Relaxed crystal structures

SnTe2 (P-3m1), relaxed in r2SCAN+rVV10:
{"group": "P-3m1", "cell": {"a": 4.303, "c": 5.774}, "sites": [["Sn", "1a", 0, 0, 0], ["Te", "2d", "1/3", "2/3", 0.3004]]}

Th3RuTe2 (Cmcm), relaxed in r2SCAN+rVV10:
{"group": "Cmcm", "cell": {"a": 3.873, "b": 43.3, "c": 3.92}, "sites": [["Th", "4c", 0, 0.0363, 0.25], ["Th", "4c", 0, 0.1312, 0.25], ["Th", "4c", 0, 0.2196, 0.25], ["Ru", "4c", 0, 0.4736, 0.25], ["Te", "4c", 0, 0.4103, 0.25], ["Te", "4c", 0, 0.3256, 0.25]]}

PbTe2 (P-3m1), relaxed in r2SCAN+rVV10:
{"group": "P-3m1", "cell": {"a": 4.518, "c": 5.571}, "sites": [["Pb", "1a", 0, 0, 0], ["Te", "2d", "1/3", "2/3", 0.3183]]}

Th3OsTe2 (C2/m), relaxed in r2SCAN+rVV10:
{"group": "C2/m", "cell": {"a": 7.55, "b": 13.018, "c": 7.932, "beta": 108.57}, "sites": [["Th", "4i", 0.3006, 0, 0.7944], ["Th", "8j", 0.2445, 0.3146, 0.7907], ["Os", "4g", 0, 0.3323, 0], ["Te", "2a", 0, 0, 0], ["Te", "2d", 0, 0.5, 0.5], ["Te", "4h", 0, 0.1538, 0.5]]}
